Relaxed point defects in Ca2SiO4 (I4/mmm)

Each is one defect in a periodic cell, named by the atoms that it adds and removes. Nearby atoms may have rearranged, and its site needn't be the most stable one. Unless it was free, the lattice is the bulk crystal's, which may come from another functional.

One interstitial Cl atom (Ca18ClO36Si9, charge -1), loosely relaxed in r2SCAN:
64
Lattice="-5.35 -5.35 -5.8189 -5.35 5.35 -5.8189 5.35 -5.35 -5.8189" pbc="T T T"
O -5.326 -5.304 -15.681
O -3.526 -7.101 -13.459
Ca -5.328 -5.304 -13.364
O -3.491 -3.569 -13.444
Ca -5.329 -1.831 -13.362
Ca -1.783 -5.293 -13.328
Ca -1.783 -1.841 -13.33
O -5.381 -3.57 -11.813
O -0.034 -8.917 -11.661
O -1.783 -7.163 -11.66
O -3.559 -5.359 -11.622
O -0.009 -5.357 -11.623
Si -3.597 -3.568 -11.583
Si 0.03 -3.566 -11.588
O -3.565 -1.777 -11.63
O 0.001 -1.775 -11.629
O -1.785 -3.561 -11.517
O -7.134 -1.817 -11.504
Ca -8.867 -1.754 -9.952
Ca -5.398 -1.756 -9.952
O 0.023 -7.183 -9.86
Ca -1.783 -5.654 -9.939
O -4.003 -3.563 -9.893
O 0.435 -3.562 -9.897
Ca -1.783 -1.495 -9.943
O -3.589 0.044 -9.861
O -7.133 0.083 -9.876
Cl -1.781 -3.574 -8.753
O -1.783 1.782 -7.684
O -1.784 -5.769 -7.601
O 1.823 -5.38 -7.641
Ca 0.275 -3.564 -7.551
O -5.392 -1.75 -7.638
O -1.778 -1.371 -7.6
O -5.424 1.783 -7.627
Ca -3.842 -3.561 -7.55
Ca 3.567 -3.568 -7.543
Ca -3.586 0.042 -7.544
Ca -3.587 3.519 -7.545
O -1.781 -3.567 -5.997
O -3.536 1.778 -5.994
Si -1.783 -5.378 -5.909
O -3.574 -5.339 -5.867
O 0.008 -5.341 -5.866
O -3.576 -1.791 -5.865
Si -1.783 -1.757 -5.905
O 0.01 -1.792 -5.866
Si -5.341 -5.356 -5.844
Si 1.775 -5.359 -5.844
O 3.567 -5.327 -5.843
O 1.816 -3.57 -5.844
Si -5.343 -1.777 -5.841
Si 1.776 -1.779 -5.842
Si -1.783 1.781 -5.836
O -1.782 0.029 -5.689
Ca -3.516 -3.567 -4.163
Ca -0.049 -3.568 -4.163
Ca 3.566 -3.572 -4.135
O -1.783 -1.869 -4.056
Ca -3.518 -0.027 -4.133
Ca -0.048 -0.026 -4.134
O 1.761 -1.834 -4.042
O -1.784 1.78 -3.998
O -0.038 -0.031 -1.822

One interstitial Cl atom (Ca18ClO36Si9, charge +1), loosely relaxed in r2SCAN:
64
Lattice="-5.35 -5.35 -5.8189 -5.35 5.35 -5.8189 5.35 -5.35 -5.8189" pbc="T T T"
O -5.316 -5.283 -15.683
O -3.524 -3.554 -13.619
O -3.528 -7.13 -13.479
O -7.084 -3.553 -13.474
Ca -1.72 -8.9 -13.404
Ca -1.725 -5.353 -13.378
Ca -8.9 -1.776 -13.365
Ca -5.35 -1.741 -13.38
Ca -1.724 -1.748 -13.379
Si -3.558 -3.551 -11.97
Si -3.536 -7.119 -11.687
O -1.762 -7.119 -11.657
O -3.556 -5.3 -11.734
Si -7.111 -3.55 -11.672
O -5.272 -3.541 -11.683
O -7.098 -1.773 -11.673
O -3.535 -1.799 -11.742
O 0.037 -5.32 -11.591
O -1.799 -3.562 -11.637
O 0.027 -1.787 -11.592
Ca -1.759 -8.9 -9.971
Ca -8.872 -1.788 -9.957
Ca -5.417 -1.635 -9.956
O 0.032 -7.17 -9.865
O -3.539 -7.083 -9.873
Ca -1.608 -5.529 -9.934
Ca -1.609 -1.566 -9.932
O -7.099 0.011 -9.862
O -3.538 -0.024 -9.874
O 0.019 -3.551 -9.841
Cl -3.24 -3.558 -9.748
O -4.694 -3.557 -9.057
O 1.824 -5.315 -7.661
O -1.751 -5.338 -7.634
Ca 0.039 -3.551 -7.555
O -1.751 -1.762 -7.635
O -5.356 -1.611 -7.604
Ca -0.002 -0.01 -7.559
O -5.366 1.799 -7.626
Ca -3.552 0.019 -7.546
Ca -3.474 -3.551 -7.253
Si -5.326 -5.357 -5.861
O 0.04 -5.338 -5.86
Si 1.817 -5.332 -5.87
O -5.328 -3.55 -5.905
O 0.037 -1.773 -5.858
Si -5.325 -1.746 -5.861
O -1.742 0.021 -5.851
O -3.547 1.799 -5.883
Si -1.737 -5.352 -5.84
O -3.534 -5.349 -5.822
O 3.591 -5.323 -5.836
O -1.715 -3.555 -5.804
O 1.814 -3.55 -5.833
O -3.53 -1.755 -5.82
Si -1.736 -1.754 -5.841
Si -5.322 1.797 -5.819
Ca -3.543 -3.552 -4.174
Ca 0.039 -3.555 -4.137
Ca -0.063 -0.122 -4.138
Ca -3.522 0.035 -4.137
O -1.822 1.799 -4.072
O -1.746 -1.766 -4.044
O -0.007 -0.142 -1.785

One interstitial Cl atom (Ca18ClO36Si9, charge +3), loosely relaxed in r2SCAN:
64
Lattice="-5.35 -5.35 -5.8189 -5.35 5.35 -5.8189 5.35 -5.35 -5.8189" pbc="T T T"
O -5.353 -5.224 -15.669
O -3.566 -3.567 -13.403
Ca -5.353 -5.325 -13.316
Ca -1.835 -5.313 -13.314
Ca -8.873 -1.822 -13.313
Ca -5.351 -1.811 -13.314
Ca -1.833 -1.823 -13.315
O -1.781 -7.17 -11.659
Si -3.592 -7.102 -11.567
O -0.002 -5.363 -11.606
O -3.555 -5.34 -11.594
O -5.353 -3.566 -11.573
Si -3.563 -3.567 -11.611
O -1.779 -3.57 -11.592
Si -0.003 -3.568 -11.598
O -7.156 -1.795 -11.594
O -3.549 -1.795 -11.594
O -0.003 -1.773 -11.609
Si -7.112 -0.034 -11.568
Si -3.593 -0.034 -11.567
Si -0.002 -7.05 -11.543
Si -0.002 -0.086 -11.543
O -5.352 -0.046 -11.548
Ca -5.353 -1.75 -9.979
Ca -1.79 -5.366 -9.917
Ca -8.917 -1.77 -9.916
Ca -1.788 -1.77 -9.916
O -0.003 -7.265 -9.849
O -3.538 -7.113 -9.787
O -3.526 -3.568 -9.79
O -0.005 -3.569 -9.795
O -7.168 -0.025 -9.788
O -3.537 -0.024 -9.787
Cl -5.35 -3.568 -7.804
O -1.696 -5.398 -7.582
O 1.694 -5.396 -7.582
Ca -2.968 -3.566 -7.574
Ca 2.971 -3.567 -7.572
O -5.353 -1.74 -7.605
O -1.694 -1.738 -7.583
O 1.692 -1.739 -7.582
O -5.351 1.781 -7.568
O -1.792 1.783 -7.585
Ca -0.001 -3.567 -7.461
Ca -3.521 0.035 -7.494
O -5.354 -3.564 -5.993
O -3.578 -5.308 -5.839
O 3.572 -5.312 -5.84
O -3.575 -1.826 -5.839
O -1.802 0.01 -5.775
O -3.577 1.781 -5.772
Si -1.793 1.782 -5.793
O -1.702 -3.569 -5.741
O 1.698 -3.569 -5.742
Si -1.763 -1.752 -5.75
O -0.003 -1.742 -5.728
Ca -0.004 -0.036 -4.16
Ca -3.497 -3.568 -4.067
Ca 3.492 -3.568 -4.07
Ca -3.565 -0.016 -4.098
Ca -0.002 -3.569 -4.041
O -1.818 -1.763 -3.97
O -1.829 1.782 -3.973
O -0.003 -0.042 -1.788

One interstitial Cl atom (Ca18ClO36Si9, atomic moments summing to 0.9 μB), loosely relaxed in r2SCAN:
64
Lattice="-5.35 -5.35 -5.8189 -5.35 5.35 -5.8189 5.35 -5.35 -5.8189" pbc="T T T"
O -5.317 -5.294 -15.681
O -3.577 -3.55 -13.603
O -3.529 -7.109 -13.48
O -7.051 -3.55 -13.479
Ca -5.332 -5.348 -13.369
Ca -1.69 -5.348 -13.392
Ca -8.858 -1.784 -13.371
Ca -5.332 -1.755 -13.368
Ca -1.692 -1.753 -13.391
Si -3.526 -3.551 -11.927
O -1.763 -3.549 -11.805
Si -3.518 -7.114 -11.69
O -1.738 -7.103 -11.69
O -3.52 -5.3 -11.711
Si -7.106 -3.552 -11.682
O -5.277 -3.554 -11.66
O -7.07 -1.774 -11.655
O -3.526 -1.803 -11.707
Si -10.655 -0.032 -11.669
O 0.04 -5.302 -11.571
O 0.044 -1.801 -11.571
O -8.862 0.009 -11.605
Ca -1.736 -8.901 -9.982
Ca -8.877 -1.772 -9.959
O 0.033 -7.16 -9.862
O -3.491 -7.104 -9.885
Ca -1.61 -5.489 -9.939
O 0.021 -3.552 -9.855
Ca -5.312 -1.641 -9.932
Ca -1.609 -1.617 -9.94
O -7.061 0.03 -9.862
O -3.49 0.003 -9.883
Cl -3.216 -3.553 -9.65
O -5.575 -3.551 -8.98
O 1.82 -5.345 -7.66
O -5.306 1.8 -7.676
O -1.729 -5.373 -7.63
Ca 0.015 -3.552 -7.567
Ca 3.545 -3.553 -7.552
O -1.731 -1.732 -7.632
O -5.234 -1.548 -7.571
Ca -3.509 0.032 -7.552
Ca -3.618 -3.553 -7.295
O 3.612 -5.353 -5.87
O 0.058 -5.315 -5.859
Si 1.832 -5.339 -5.87
O -5.35 -3.553 -5.885
O -1.735 -3.551 -5.854
O 0.059 -1.785 -5.861
Si -5.306 -1.722 -5.85
Si -5.314 1.799 -5.85
O -3.544 1.798 -5.946
Si -1.723 -5.345 -5.845
O 1.832 -3.552 -5.842
O -3.514 -1.763 -5.786
Si -1.723 -1.757 -5.846
O -1.723 0.02 -5.839
Ca -3.522 -3.551 -4.17
Ca 0.059 -3.55 -4.153
Ca 0.037 -0.11 -4.114
Ca -3.531 0.019 -4.141
O -2.041 1.795 -4.112
O -1.711 -1.783 -4.044
O 0.115 -0.206 -1.753

One interstitial Cl atom (Ca18ClO36Si9, charge +2, atomic moments summing to 0.9 μB), loosely relaxed in r2SCAN:
64
Lattice="-5.35 -5.35 -5.8189 -5.35 5.35 -5.8189 5.35 -5.35 -5.8189" pbc="T T T"
O -5.318 -5.292 -15.688
O -3.516 -3.553 -13.612
O -3.53 -7.135 -13.481
O -7.084 -3.551 -13.476
Ca -1.744 -8.9 -13.402
Ca -1.748 -5.352 -13.386
Ca -8.876 -1.777 -13.373
Ca -1.744 -1.75 -13.386
Ca -5.35 -1.741 -13.382
Si -3.564 -3.551 -11.965
Si -3.537 -7.121 -11.69
O -1.759 -7.123 -11.662
O -3.552 -5.305 -11.734
Si -7.106 -3.55 -11.677
O -5.273 -3.545 -11.683
O -7.094 -1.772 -11.675
O -3.542 -1.798 -11.737
O -1.806 -3.558 -11.614
O 0.027 -1.782 -11.602
Ca -1.769 -8.902 -9.968
Ca -8.852 -1.776 -9.955
Ca -5.415 -1.629 -9.965
O 0.035 -7.165 -9.868
O -3.542 -7.084 -9.879
Ca -1.628 -5.542 -9.933
O 0.026 -3.552 -9.876
Ca -1.632 -1.564 -9.931
O -7.093 0.009 -9.861
O -3.541 -0.02 -9.878
Cl -3.267 -3.552 -9.732
O -4.721 -3.549 -9.032
O 1.821 -5.316 -7.662
O -1.75 -5.335 -7.636
Ca 0.035 -3.552 -7.554
O -1.75 -1.768 -7.635
O -5.348 -1.601 -7.586
Ca -3.526 0.023 -7.553
Ca -0.003 -0.011 -7.562
O -5.378 1.797 -7.614
Ca -3.453 -3.553 -7.249
O 0.04 -5.334 -5.863
Si 1.815 -5.332 -5.871
O -5.323 -3.551 -5.911
O 0.039 -1.773 -5.862
O -1.74 0.021 -5.855
O -3.545 1.799 -5.884
O -3.53 -5.351 -5.82
Si -5.321 -5.345 -5.844
Si -1.734 -5.35 -5.84
O 3.592 -5.327 -5.842
O -1.714 -3.552 -5.799
O 1.811 -3.552 -5.838
Si -5.32 -1.759 -5.842
O -3.529 -1.753 -5.819
Si -1.733 -1.753 -5.839
O -5.318 0.027 -5.783
Si -5.32 1.798 -5.836
Ca -3.53 -3.553 -4.165
Ca 0.038 -3.552 -4.14
Ca -0.062 -0.121 -4.148
Ca -3.5 0.026 -4.135
O -1.82 1.8 -4.075
O -1.742 -1.762 -4.042
O 0.004 -0.151 -1.77
